Na3CuBr4 (P-43m)

The formula and the starting structure were drawn at random, so another structure may well be more stable.

How was it computed?
We optimised the atoms and lattice with plane-wave PBE in our DFT code, keeping the symmetry. We then ran the hybrid HSEsol (our DFT code) on the result. For comparison we relaxed it with the machine-learned potential MACE-MPA-0.

Computing times, on virtual CPUs of a shared Intel Xeon (Granite Rapids) server
Method | k-points | One run
PBE (our DFT code) | 4×4×4 | 21 s on 1 CPU
r2SCAN (our DFT code) | 4×4×4 | 21 s on 1 CPU
HSEsol (our DFT code) | 2×2×2 | 43 s on 1 CPU
MACE-MPA-0 | n/a | under 1 s on 1 CPU
One run is the wall time to compute the 8-atom cell from scratch, at fixed geometry with those k-points, plus any analysis of its bands, orbitals and charges, which differs between methods.

The formation energy's elemental references include the Br2 molecule.

Where are the atoms?
data_Na3CuBr4
_symmetry_space_group_name_H-M 'P-43m'
_symmetry_Int_Tables_number 215
_cell_length_a 6.378
_cell_length_b 6.378
_cell_length_c 6.378
_cell_angle_alpha 90
_cell_angle_beta 90
_cell_angle_gamma 90
loop_
_atom_site_label
_atom_site_fract_x
_atom_site_fract_y
_atom_site_fract_z
Na1 0 0 0.5
Cu1 0.5 0.5 0.5
Br1 0.2731 0.2731 0.7269

Na has 4 Br at 2.86 Å; Cu has 4 Br at 2.51 Å.

What does the calculation predict?
Property | Method and value
Band gap (eV) | PBE gives 1.73, HSEsol gives 3.39
Formation energy (eV/atom) | PBE gives −1.254, MACE-MPA-0 gives −1.314
Volume per atom (Å³) | PBE gives 32.44, MACE-MPA-0 gives 32.67
Mean static permittivity | PBE gives 4.8
Bulk modulus (GPa) | PBE gives 18, MACE-MPA-0 gives 17
Harmonic-mean electron mass (m_e) | PBE gives 0.354

In PBE the gap is direct; the valence edge is mainly Cu d; the conduction edge is mainly Na s and Br s.

What is known of its stability?
At 0 K, PBE finds no imaginary vibration at the zone centre, though local-orbital PW91 in the program SIESTA finds it unstable, with imaginary vibration at the zone centre (down to 35i cm⁻¹).